Relaxed structures: amorphous H48B22N22C8 at 2.335 g/cm³

A learned potential made each cell by melting and quenching, and DFT then relaxed it at 0 K.

A cell of the glass, at a fixed density (33 B, 12 C, 72 H and 33 N atoms), relaxed in r2SCAN+rVV10:
150
Lattice="9.0308 0 0 0 9.0308 0 0 0 9.0308" pbc="T T T"
H 7.535 3.55 0.13
H 4.038 5.244 0.132
N 1.161 5.423 0.094
N 9.024 7.744 0.075
N 5.79 8.559 0.095
H 3.491 2.69 0.311
H 7.027 6.786 0.329
H 2.093 2.37 0.363
H 6.014 1.91 0.488
H 5.199 3.175 0.471
B 5.786 7.101 0.5
H 8.671 1.349 0.563
H 6.311 4.92 0.59
H 0.693 8.284 0.604
H 3.351 0.913 0.685
C 2.564 0.162 0.771
N 8.292 3.522 0.81
C 3.163 7.811 0.789
B 4.161 3.292 0.995
N 3.961 4.829 1.055
H 2.38 7.157 1.131
B 7.999 7.22 1.117
N 6.549 1.619 1.297
B 8.061 2.021 1.312
H 1.478 3.158 1.415
H 3.063 5.115 1.445
B 6.206 0.155 1.546
H 6.063 3.71 1.517
B 0.89 5.808 1.472
H 1.085 1.457 1.557
N 6.337 4.686 1.589
N 8.514 5.985 1.649
B 7.887 4.653 1.857
N 5.335 6.865 1.897
B 1.717 0.607 2.022
B 5.028 5.414 2.026
B 4.154 7.818 1.988
H 6.132 2.071 2.109
N 7.347 8.28 2.113
N 4.091 2.793 2.411
N 1.487 3.317 2.419
N 4.881 0.092 2.49
N 1.792 5.899 2.523
H 0.902 7.68 2.511
H 1.538 4.327 2.587
N 0.792 8.654 2.735
N 8.392 1.69 2.752
B 8.456 0.117 2.925
B 6.463 7.209 2.899
B 4.127 1.34 2.987
H 4.703 3.347 2.998
N 2.603 1.223 3.142
B 2.682 2.756 3.12
H 4.583 5.203 3.116
H 6.959 6.181 3.106
N 8.213 4.053 3.197
B 0.261 2.84 3.268
H 2.692 8.179 3.345
B 2.735 6.222 3.424
N 3.473 7.509 3.371
H 7.386 3.525 3.455
H 6.236 1.625 3.657
H 0.565 6.374 3.739
H 8.081 6.87 3.741
H 5.961 4.252 3.837
H 2.174 0.97 4.031
B 7.381 1.627 3.951
B 4.669 8.364 3.959
H 4.531 1.58 4.06
N 8.749 6.376 4.312
N 5.97 7.663 4.293
N 7.876 0.241 4.408
B 8.331 4.914 4.44
H 4.979 2.918 4.466
H 2.755 5.603 4.474
H 1.096 8.447 4.503
N 2.589 3.224 4.585
C 5.511 3.815 4.714
H 1.218 4.886 4.653
H 7.584 2.426 4.812
B 0.961 2.939 4.811
H 4.668 5.726 4.82
H 5.756 6.817 4.827
H 8.695 0.494 4.953
H 7.326 4.901 5
H 3.079 2.492 5.101
H 3.226 0.369 5.159
N 0.499 4.395 5.174
H 1.941 7.22 5.182
B 6.918 8.491 5.236
H 6.32 3.49 5.333
N 4.134 8.962 5.258
B 3.103 4.412 5.426
C 4.644 4.811 5.402
N 1.199 7.895 5.388
H 5.353 1.751 5.52
B 8.992 7.072 5.634
N 0.974 1.831 5.797
H 7.849 7.653 5.83
H 3.917 8.134 5.832
H 3.391 6.713 6.069
B 5.046 0.83 6.18
H 8.016 1.361 6.19
H 6.969 5.952 6.262
H 1.809 1.861 6.362
N 6.265 9.028 6.445
H 4.377 3.104 6.486
H 2.432 0.235 6.648
H 6.36 2.341 6.642
B 0.708 4.81 6.595
C 8.968 1.413 6.68
C 2.32 4.772 6.739
C 5.166 5.185 6.771
B 1.548 8.524 6.761
C 6.621 5.19 6.937
H 4.905 6.216 6.932
N 0.075 6.271 6.904
B 2.804 6.248 7.009
N 3.709 2.67 7.095
H 8.172 6.001 7.146
B 7.483 3.952 7.227
N 0.342 0.164 7.274
C 4.218 1.377 7.445
H 8.809 2.11 7.475
B 2.604 3.424 7.534
N 8.845 4.03 7.47
H 6.336 7.143 7.505
C 6.634 2.752 7.613
H 4.699 4.601 7.556
N 1.972 7.348 7.63
H 4.088 8.044 7.639
H 7.743 7.962 7.643
B 6.244 8.288 7.629
H 3.393 0.774 7.761
H 5.693 3.046 8.043
H 6.756 5.597 7.957
H 7.089 1.923 8.123
H 3.654 6.237 8.056
C 8.446 8.661 8.142
H 1.156 1.934 8.171
B 0.791 6.669 8.219
H 4.847 1.477 8.324
B 3.309 7.454 8.317
H 7.898 0.409 8.641
C 1.596 2.834 8.574
B 0.398 3.809 8.779
H 5.341 6.317 8.784
H 1.965 0.329 8.909
H 2.116 5.195 8.886
H 4.826 8.867 9.023

A cell of the glass, at a fixed density (33 B, 12 C, 72 H and 33 N atoms), relaxed in r2SCAN+rVV10:
150
Lattice="9.0308 0 0 0 9.0308 0 0 0 9.0308" pbc="T T T"
H 0.213 1 0.149
H 4.963 1.029 0.107
H 0.702 4.087 0.074
H 6.089 6.147 0.1
B 3.916 1.649 0.323
N 7.561 3.784 0.278
B 8.61 4.886 0.331
N 2.422 6.245 0.316
B 3.052 4.965 0.535
H 1.593 0.041 0.578
H 4.591 2.566 0.563
H 6.698 4.199 0.612
H 3.163 6.868 0.692
H 8.469 7.575 0.876
N 4.293 8.018 0.865
H 0.741 1.895 1.012
N 4.571 4.727 1.007
N 7.201 1.331 1.079
N 6.248 6.442 1.114
H 1.473 7.565 1.135
H 7.251 6.465 1.201
B 5.75 7.855 1.197
B 7.805 2.656 1.271
B 0.822 3.933 1.338
H 4.467 3.782 1.37
N 1.778 8.498 1.389
N 0.296 2.579 1.627
N 2.277 4.119 1.582
N 3.381 1.151 1.679
H 2.721 3.218 1.725
B 3.258 8.548 1.737
H 2.387 1.346 1.768
N 8.92 5.01 1.83
B 5.599 5.347 1.907
H 5.545 2.921 2.089
H 6.445 4.561 2.192
H 1.419 6.499 2.242
B 7.337 0.55 2.272
H 7.345 3.061 2.265
H 8.127 4.589 2.301
H 8.648 7.999 2.303
H 2.405 4.698 2.42
H 5.498 0.281 2.472
N 6.228 8.604 2.452
H 7.446 6.827 2.682
H 1.325 8.63 2.682
B 0.473 6.077 2.775
B 3.926 1.657 2.947
C 8.41 7.179 2.95
C 5.192 2.502 3.008
H 2.734 6.01 3.026
B 0.278 2.073 3.061
H 5.974 1.79 3.225
H 4.312 4.704 3.166
N 4.838 5.57 3.169
N 3.577 8.016 3.179
N 8.297 0.956 3.266
H 4.543 8.298 3.325
H 1.376 1.676 3.361
H 7.271 3.728 3.461
B 3.659 6.522 3.49
H 3.298 3.455 3.564
H 5.23 3.204 3.83
N 1.307 8.596 3.83
H 6.248 7.285 3.907
H 8.261 7.645 3.904
N 3.253 1.201 4.067
C 1.07 5.477 4.145
H 1.156 7.621 4.054
N 0.123 3.183 4.191
H 7.142 5.989 4.202
B 2.753 8.854 4.198
B 0.195 0.412 4.286
C 7.877 3.94 4.328
B 1.377 4.021 4.306
H 8.135 4.974 4.272
H 5.148 0.359 4.43
H 7.024 1.766 4.398
C 2.8 3.467 4.523
H 1.905 6.07 4.463
B 5.259 5.605 4.639
N 6.426 6.558 4.624
H 7.086 8.782 4.592
H 0.181 2.556 4.998
H 0.389 5.427 4.981
N 4 6.398 5.032
H 3.374 4.203 5.067
H 8.857 6.779 5.068
C 2.974 2.095 5.164
N 6.73 2.024 5.343
C 5.284 8.85 5.345
H 5.729 1.868 5.412
N 5.539 4.395 5.401
H 1.972 1.799 5.475
B 6.868 3.563 5.465
N 6.711 8.695 5.542
H 3.396 5.837 5.622
B 4.292 7.701 5.749
N 2.967 8.466 5.67
C 8.98 0.552 5.804
B 6.986 7.225 5.879
H 1.623 4.191 6.02
H 1.879 6.467 6.021
N 8.473 6.958 5.984
H 4.974 0.505 6.122
H 2.191 8.006 6.132
H 3.085 0.295 6.2
B 7.418 0.895 6.158
H 8.639 2.939 6.399
H 8.981 4.928 6.361
B 8.896 8.22 6.514
B 3.764 2.13 6.63
H 3.779 3.353 6.627
B 5.91 4.722 6.746
H 4.67 7.459 6.818
C 0.75 1.254 6.904
H 4.914 1.967 6.852
N 7.085 3.923 6.898
H 6.514 6.922 6.893
C 0.436 2.696 7.027
C 1.5 3.667 6.961
H 7.891 4.532 6.978
B 0.101 5.927 6.961
N 1.541 6.359 6.957
H 3.191 5.078 7.545
H 7.295 2.283 7.604
B 2.803 3.202 7.582
H 1.24 4.467 7.617
H 4.767 6.264 7.577
B 1.97 0.81 7.676
N 7.382 1.26 7.651
H 3.357 7.29 7.672
H 4.266 8.898 7.694
N 5.438 5.537 7.807
N 8.806 8.306 7.897
H 0.036 2.834 8.027
B 2.413 6.707 7.994
H 2.099 8.701 7.97
B 8.909 0.711 8.105
C 2.975 1.802 8.13
H 6.504 7.859 8.098
N 3.376 4.358 8.235
H 7.327 3.622 8.28
H 5.394 3.392 8.355
N 8.617 5.938 8.379
B 4.837 4.416 8.562
B 8.635 7.269 8.808
B 4.712 8.811 8.752
B 6.89 0.718 8.89
N 6.231 8.479 8.858

A cell of the glass, at a fixed density (33 B, 12 C, 72 H and 33 N atoms), relaxed in r2SCAN+rVV10:
150
Lattice="9.0308 0 0 0 9.0308 0 0 0 9.0308" pbc="T T T"
H 0.026 2.004 0.003
N 8.764 1.041 0.146
N 6.596 2.315 0.17
H 7.194 5.982 0.244
H 4.965 7.332 0.221
C 3.736 0.097 0.268
H 1.122 2.835 0.363
N 7.554 6.925 0.379
B 2.399 8.273 0.374
H 7.827 1.223 0.543
H 4.048 2.667 0.497
H 1.344 4.436 0.577
B 4.11 3.901 0.663
H 6.333 0.218 0.855
H 1.774 0.294 0.977
C 0.783 3.636 0.981
C 8.345 3.929 0.993
H 5.891 4.889 1.028
H 0.816 6.19 0.951
N 5.145 6.857 1.089
H 4.359 8.941 1.131
B 0.597 0.492 1.238
H 3.109 4.166 1.224
H 8.224 4.985 1.226
H 8.742 7.544 1.288
B 5.977 2.791 1.367
N 5.371 4.157 1.506
B 6.58 7.297 1.488
H 4.793 1.221 1.589
H 2.614 2.071 1.584
C 2.567 7.239 1.568
C 1.497 6.204 1.789
B 3.977 6.595 1.772
N 6.532 8.829 1.753
H 1.921 5.227 1.878
N 0.055 8.335 1.915
H 0.721 1.378 1.999
H 1.117 3.456 1.981
H 8.269 2.21 2.128
C 7.907 3.22 2.198
N 5.305 1.777 2.284
H 2.968 0.604 2.414
H 6.827 3.177 2.413
H 6.966 5.397 2.371
H 2.556 7.892 2.446
H 8.235 8.615 2.382
C 2.853 1.67 2.554
H 0.71 8.058 2.628
H 0.869 6.31 2.668
C 6.988 6.418 2.699
B 6.292 0.705 2.806
H 4.017 3.559 2.902
H 4.734 8.274 2.872
B 5.036 4.502 2.993
H 3.087 5.303 3.024
N 4.017 5.716 3.004
H 1.967 1.789 3.146
B 4.149 2.344 3.097
H 2.107 3.46 3.082
H 7.991 6.552 3.066
H 7.189 1.796 3.245
H 8.743 4.829 3.174
H 0.313 1.064 3.413
C 8.324 3.885 3.46
H 6.341 6.459 3.55
H 0.112 3.289 3.801
H 1.496 4.931 3.778
N 4.32 8.177 3.804
H 3.394 8.616 3.802
C 2.02 4.018 3.977
H 1.524 7.184 3.954
H 8.292 7.731 4.097
N 6.45 0.203 4.24
N 5.811 4.18 4.166
B 4.08 6.665 4.237
H 7.156 8.418 4.205
N 8.852 0.861 4.268
H 3.001 4.277 4.336
H 0.229 5.985 4.312
B 7.511 1.396 4.357
N 1.466 8.076 4.431
H 2.598 1.116 4.486
N 4.357 2.292 4.587
B 7.244 4.025 4.616
H 5.127 6.35 4.652
B 0.007 8.462 4.725
H 5.184 1.744 4.79
H 6.577 6.824 4.943
B 5.302 8.612 4.86
C 3.252 1.606 5.185
B 4.865 3.716 5.221
H 0.389 2.862 5.298
B 1.477 3.471 5.312
N 7.384 2.527 5.409
B 0.042 5.628 5.411
H 3.919 4.381 5.507
N 3.209 6.812 5.488
B 2.273 7.901 5.572
N 7.699 5.098 5.742
H 3.673 0.83 5.774
H 0.248 0.759 5.892
H 6.513 2.63 5.95
H 1.995 5.367 5.93
N 2.413 2.428 6.008
N 1.163 4.764 6.033
B 6.721 6.264 5.966
H 0.303 6.704 6.052
B 4.506 6.901 6.138
N 5.127 8.291 6.192
B 8.625 2.551 6.341
H 5.361 3.425 6.256
B 8.635 7.818 6.263
H 7.065 0.929 6.405
H 3.032 2.954 6.616
N 5.389 5.912 6.633
N 2.286 8.859 6.737
N 0.294 1.312 6.759
N 7.351 7.3 6.824
H 4.696 0.998 6.89
B 1.786 1.358 6.981
H 3.254 8.803 7.048
B 7.836 4.742 7.211
H 2.888 5.655 7.186
B 6.288 8.292 7.211
N 7.023 0.644 7.375
N 8.601 3.451 7.461
B 0.798 4.494 7.46
H 1.766 6.878 7.543
N 4.784 1.7 7.618
H 3.841 3.799 7.693
B 5.457 4.982 7.659
N 0.113 8.159 7.687
B 8.562 0.491 7.792
B 1.607 7.987 7.911
H 1.743 4.093 8.007
N 8.905 5.636 7.953
B 6.093 1.594 8.097
N 6.675 4.514 8.067
B 8.218 7.037 8.103
C 3.249 5.668 8.183
N 2.305 1.826 8.265
N 4.17 4.537 8.316
H 3.781 6.595 8.314
H 5.839 8.03 8.267
H 4.332 8.624 8.533
B 3.657 1.482 8.573
B 7.509 3.481 8.73
H 8.805 5.351 8.911
H 2.456 5.615 8.897
H 1.807 1.346 8.989

A cell of the glass, at a fixed density (33 B, 12 C, 72 H and 33 N atoms), relaxed in r2SCAN+rVV10:
150
Lattice="9.0308 0 0 0 9.0308 0 0 0 9.0308" pbc="T T T"
H 4.927 1.194 0.061
H 3.451 6.776 0.124
N 0.024 0.411 0.197
B 6.605 2.364 0.219
H 4.05 4.763 0.529
N 8.783 5.165 0.534
H 8.36 7.267 0.465
H 0.878 0.046 0.609
N 1.229 2.649 0.593
H 4.461 2.74 0.645
N 6.407 6.19 0.633
H 4.176 8.539 0.637
H 2.175 1.244 0.674
B 0.005 1.848 0.708
H 6.281 4.026 0.67
B 7.925 8.506 0.657
H 3.714 0.937 0.811
C 5.216 1.97 0.76
B 1.236 5.635 0.82
H 2.237 7.522 0.887
N 2.817 0.51 0.954
N 7.768 2.341 1.021
H 8.592 4.321 1.085
B 7.875 6.214 1.076
N 4.984 8.115 1.061
C 1.408 7.092 1.414
H 5.898 6.077 1.502
H 0.601 7.778 1.494
H 5.612 8.824 1.462
B 2.022 3.415 1.56
N 2.183 4.776 1.562
H 5.239 1.619 1.786
H 3.732 6.516 1.868
H 4.691 3.887 1.957
N 7.397 8.588 1.969
H 0.423 0.884 2.118
B 2.512 0.007 2.24
H 3.372 2.013 2.234
H 7.36 0.502 2.285
B 4.446 7.464 2.334
B 7.507 2.759 2.429
H 0.372 3.974 2.52
B 3.185 5.389 2.522
H 1.713 6.95 2.453
H 6.369 2.971 2.642
H 6.591 4.881 2.613
N 8.023 6.376 2.558
N 2.721 2.662 2.659
C 1.241 0.638 2.783
C 4.397 4.494 2.809
H 8.945 6.756 2.806
H 7.86 1.7 3.02
C 8.47 3.813 3.039
B 7.094 7.524 2.967
N 3.575 8.441 3.047
N 5.596 6.889 3.133
B 5.65 5.277 3.314
H 4.148 0.194 3.37
C 1.744 1.859 3.407
B 7.762 5.137 3.389
H 5.204 1.914 3.467
H 6.293 0.521 3.596
H 0.897 2.479 3.634
H 0.488 7.792 3.637
B 3.644 3.412 3.737
N 2.607 6.041 3.705
B 7.224 1.162 3.99
H 8.746 3.413 3.995
H 2.867 6.957 4.032
B 0.65 8.928 3.961
H 5.368 7.164 4.079
H 7.324 7.815 4.061
H 0.899 4.993 4.191
H 2.216 1.575 4.333
C 4.605 2.239 4.3
N 8.47 0.556 4.566
C 1.899 5.227 4.576
H 1.751 3.276 4.655
H 5.852 3.841 4.738
N 2.542 3.886 4.803
C 6.049 4.895 4.768
H 1.532 8.96 4.786
H 8.654 6.862 4.906
C 7.527 5.237 4.991
H 3.928 8.209 5.039
N 6.953 2.01 5.118
H 5.481 8.791 5.118
H 4.103 5.664 5.177
B 4.02 1.247 5.264
H 7.367 6.236 5.361
H 0.827 7.764 5.439
B 5.701 2.413 5.483
H 1.814 5.755 5.498
B 8.302 1.774 5.638
C 5.102 5.647 5.589
H 5.448 6.68 5.586
N 4.556 8.836 5.552
N 8.913 7.448 5.679
H 2.257 7.787 5.708
B 8.011 8.665 5.686
H 6.872 8.269 5.783
N 8.985 3.123 5.866
B 8.609 4.503 5.86
N 3.152 1.831 6.141
B 3.017 3.357 6.219
H 4.042 3.895 6.311
H 0.787 3.134 6.438
H 1.231 1.572 6.502
H 5.001 5.311 6.598
N 8.3 0.632 6.81
B 2.311 7.59 6.885
C 5.572 2.694 7.023
H 6.759 4.33 6.986
N 0.293 5.347 7.012
B 8.974 6.842 7.02
H 5.402 3.743 7.093
N 2.796 6.191 7.143
H 5.668 6.787 7.099
B 4.598 8.582 7.093
H 7.47 0.954 7.309
B 2.853 1.151 7.384
B 1.804 5.17 7.435
H 7.043 5.855 7.367
H 5.258 0.451 7.484
N 1.353 1.409 7.491
H 4.7 2.276 7.483
H 7.575 2.7 7.478
N 2.167 3.746 7.455
H 7.909 6.961 7.54
N 3.174 8.711 7.493
N 0.939 7.838 7.636
B 0.388 0.292 7.749
N 5.046 7.236 7.75
H 7.186 8.264 7.708
N 6.704 2.339 7.839
N 7.012 4.917 7.767
H 8.737 3.526 8.141
H 4.135 4.186 8.074
B 8.507 4.679 8.146
B 1.572 2.722 8.217
B 3.865 6.287 8.154
H 3.38 1.742 8.279
H 3.07 8.589 8.501
H 6.423 0.353 8.562
H 1.17 7.542 8.579
N 6.867 8.472 8.646
N 4.507 4.935 8.66
H 1.656 5.65 8.709
B 6.033 4.905 8.941
B 5.813 7.467 9.024

A cell of the glass, at a fixed density (33 B, 12 C, 72 H and 33 N atoms), relaxed in r2SCAN+rVV10:
150
Lattice="9.0308 0 0 0 9.0308 0 0 0 9.0308" pbc="T T T"
B 4.94 4.396 0.002
H 3.731 0.659 0.223
B 1.963 6.062 0.268
B 9.028 8.507 0.506
N 4.614 5.826 0.617
B 7.375 6.81 0.588
N 8.149 0.584 0.669
B 8.74 1.914 0.668
N 7.791 2.995 0.893
H 1.095 6.598 0.94
H 2.727 4.206 1.038
B 8.431 4.381 0.971
H 5.525 6.112 0.956
H 3.99 2.195 1.176
B 6.497 2.669 1.231
B 2.188 7.605 1.164
H 5.507 7.832 1.214
N 1.211 8.63 1.204
N 1.04 2.037 1.299
N 5.571 3.787 1.34
N 7.513 5.527 1.317
B 6.975 0.283 1.375
H 6.306 4.575 1.351
N 2.484 5.134 1.356
H 4.389 8.83 1.378
C 6.553 7.82 1.488
B 1.686 0.806 1.742
N 6.185 1.406 1.836
H 0.972 2.981 1.843
B 3.7 5.852 1.832
N 0.385 4.269 2.11
B 3.45 2.159 2.229
H 2.682 3.032 2.234
H 7.877 5.874 2.194
N 3.157 7.294 2.287
H 8.458 7.443 2.365
B 3.807 8.726 2.394
N 2.837 0.825 2.501
B 1.495 5.107 2.528
H 6.592 7.4 2.496
H 7.868 2.901 2.672
H 8.921 0.869 2.794
B 5.117 3.898 2.793
H 1.219 6.196 2.835
B 5.272 1.359 2.875
H 8.855 4.135 2.929
N 4.284 5.166 3.039
H 6.871 4.886 3.05
H 2.63 7.07 3.122
H 0.821 7.619 3.237
H 5.742 8.489 3.22
N 4.571 2.576 3.32
H 4.974 5.858 3.296
H 2.368 3.556 3.433
C 8.794 7.68 3.355
N 4.938 0.019 3.486
H 7.255 0.266 3.47
H 1.133 2.194 3.499
H 7.22 1.855 3.638
B 8.411 0.089 3.689
N 7.914 2.606 3.653
N 6.305 4.323 3.684
H 8.176 5.718 3.72
B 0.108 1.751 3.837
N 2.126 4.474 3.819
H 5.688 6.952 4.192
H 5.949 5.04 4.34
C 8.366 6.596 4.323
H 0.181 4.535 4.417
B 3.424 5.051 4.379
H 3.092 8.07 4.397
H 1.464 8.679 4.458
H 2.241 0.963 4.607
H 2.617 2.563 4.588
B 7.25 3.597 4.6
H 1.785 6.981 4.743
B 4.164 2.672 4.773
C 1.113 4.243 4.825
H 3.323 6.15 4.77
H 0.238 6.281 4.827
N 8.957 0.801 4.854
C 2.152 7.987 4.902
B 4.957 0.198 5.011
H 1.01 3.193 5.032
H 7.001 8.842 5.043
H 7.861 4.461 5.131
N 5.86 6.54 5.098
C 2.712 1.669 5.246
H 6.47 1.779 5.424
B 7.238 6.5 5.415
C 4.14 1.372 5.545
C 4.017 4.057 5.531
H 4.358 8.021 5.505
N 6.275 0.266 5.564
N 6.669 2.793 5.708
H 4.999 4.477 5.732
H 0.206 7.61 5.717
H 2.141 1.984 6.104
H 5.785 3.123 6.065
C 1.266 4.896 6.149
H 1.822 5.828 6.096
B 8.893 0.576 6.223
B 5.008 7.177 6.161
N 2.374 8.256 6.284
H 8.802 3.057 6.392
H 3.202 8.813 6.373
H 4.402 1.61 6.545
H 0.268 5.163 6.481
N 0.035 8.136 6.555
H 0.988 1.018 6.759
B 7.761 2.63 6.777
N 7.535 6.308 6.813
H 3.113 6.615 6.798
H 5.634 7.753 6.938
B 6.561 0.406 7.018
B 3.296 3.861 6.985
H 4.248 5.416 6.952
B 1.274 8.791 7.022
N 7.877 1.176 7.103
N 1.861 3.971 7.082
N 4.066 6.393 7.096
H 6.184 3.939 7.402
B 8.163 7.469 7.463
H 7.014 8.338 7.528
H 3.408 1.515 7.797
H 7.406 3.12 7.774
B 6.651 5.856 7.793
H 3.809 8.849 7.755
H 8.203 4.186 8.019
N 5.995 4.696 8.025
C 5.519 0.991 8.094
H 8.15 1.078 8.071
C 4.031 0.748 8.222
H 5.719 2.058 8.25
B 1.058 3.627 8.199
H 2.38 7.71 8.16
H 1.367 8.926 8.174
N 3.909 3.642 8.279
H 1.621 5.707 8.267
H 1.736 1.552 8.407
H 0.073 5.54 8.385
N 8.983 4.551 8.587
B 4.214 6.861 8.593
H 4.982 7.746 8.632
H 6.417 6.722 8.654
C 1.132 2.297 8.88
H 3.229 3.171 8.866
N 2.838 7.276 8.948
N 8.538 7.337 8.85
H 5.902 0.518 8.978

A cell of the glass, at a fixed density (33 B, 12 C, 72 H and 33 N atoms), relaxed in r2SCAN+rVV10:
150
Lattice="9.0308 0 0 0 9.0308 0 0 0 9.0308" pbc="T T T"
H 5.52 0.706 0.001
B 3.444 0.919 0.133
B 7.259 5.294 0.059
N 8.45 6.27 0.138
H 2.578 8.8 0.09
H 1.006 2.263 0.157
H 7.184 1.531 0.33
N 5.069 3.697 0.402
H 7.357 7.985 0.711
B 1.594 8.329 0.727
H 5.69 7.418 0.831
H 3.942 7.36 0.922
H 4.961 5.778 0.968
N 1.749 6.849 1.041
C 4.799 8.008 0.992
N 0.939 2.478 1.148
H 5.735 3.957 1.132
H 6.772 5.356 1.148
B 1.383 4.008 1.218
B 3.892 3.062 1.296
H 5.795 1.689 1.366
C 6.869 1.691 1.355
H 8.993 2.356 1.388
H 3.195 4.927 1.376
N 3.341 1.607 1.467
H 7.146 2.73 1.519
N 2.84 3.99 1.528
B 0.333 6.297 1.478
H 8.419 0.278 1.631
H 2.349 6.729 1.87
H 6.652 8.573 1.88
N 1.44 0.086 1.981
B 1.868 1.568 1.97
H 7.626 4.162 1.973
H 3.823 5.948 2.019
H 7.782 7.388 2.001
H 4.86 8.386 1.991
B 7.29 0.439 2.241
H 3.92 1.119 2.161
N 0.611 4.91 2.243
H 5.896 6.421 2.301
H 4.663 3.02 2.385
N 8.698 7.284 2.447
H 2.173 8.708 2.589
B 0.086 8.776 2.582
H 7.878 2.235 2.694
H 5.296 0.725 2.775
H 3.475 8.719 2.815
H 6.428 3.706 2.918
H 3.084 4.201 2.85
B 8.363 4.333 2.903
H 1.248 5.225 2.992
B 4.008 5.908 3.181
N 5.539 6.257 3.235
N 1.759 2.096 3.379
N 8.319 2.771 3.436
H 1.879 3.103 3.367
B 4.626 3.293 3.658
N 3.736 4.459 3.717
N 3.017 6.794 3.825
B 8.34 6.757 3.842
B 7.495 0.245 3.901
N 6.06 3.709 3.88
N 7.81 5.351 3.867
B 3.412 8.201 3.878
N 0.054 0.346 3.994
B 5.285 0.865 3.957
B 0.373 1.867 3.954
B 6.349 5.228 4.079
N 4.222 1.955 4.234
B 5.833 7.283 4.337
B 2.738 1.595 4.443
N 7.269 7.779 4.404
B 7.097 2.673 4.457
H 3.068 4.532 4.488
H 0.317 6.885 4.501
N 4.822 8.45 4.481
N 6.591 1.284 4.555
H 0.515 3.816 4.724
N 2.443 0.091 4.769
B 0.962 8.743 5.031
H 0.501 1.845 5.216
H 1.045 5.175 5.246
B 2.637 6.498 5.21
H 4.401 2.08 5.25
H 2.447 2.207 5.372
H 8.148 5.471 5.387
N 5.765 5.964 5.385
H 1.749 7.284 5.443
H 7.512 7.811 5.39
B 0.263 3.016 5.536
N 2.01 5.176 5.544
H 4.754 5.837 5.465
H 4.671 8.539 5.478
H 2.838 8.978 5.7
N 7.801 3.064 5.835
H 7.694 0.644 5.883
H 4.474 4.171 6.031
H 3.515 6.764 6.034
B 2.383 3.983 6.219
H 5.984 0.238 6.262
H 4.033 1.37 6.303
N 0.368 8.583 6.339
H 7.64 2.235 6.386
N 7.976 5.535 6.44
H 6.063 7.563 6.363
N 3.738 3.644 6.473
H 6.248 4.318 6.609
C 8.247 0.319 6.747
H 1.837 1.002 6.702
H 6.122 1.926 6.734
C 1.249 3.054 6.692
B 6.455 5.582 6.672
H 1.728 6.292 6.802
B 7.561 4.135 6.866
H 8.623 6.13 6.935
C 6.008 8.441 6.958
H 3.931 8.895 7.02
B 4.113 2.288 7.076
H 8.58 1.229 7.253
C 1.722 1.818 7.384
H 0.629 3.601 7.365
N 5.553 2.288 7.479
H 3.737 6.192 7.515
B 0.903 7.993 7.519
N 1.618 6.841 7.642
C 4.679 8.425 7.656
C 7.299 8.628 7.699
H 3.419 4.708 7.77
H 4.31 7.435 7.789
H 0.914 1.483 8.022
C 2.998 1.963 8.129
N 6.084 5.835 8.14
H 1.979 3.975 8.309
N 3.561 5.582 8.316
H 6.008 6.83 8.309
H 7.039 0.392 8.389
B 6.052 3.116 8.444
C 7.451 3.829 8.408
H 0.406 4.573 8.385
H 0.096 6 8.477
H 2.896 2.877 8.696
H 0.151 0.46 8.801
H 8.249 3.197 8.769
B 2.099 6.013 8.781
N 0.412 8.517 8.835
C 1.357 4.633 8.857
B 8.047 7.732 8.854
C 4.684 0.038 8.995
B 4.875 5.256 8.982
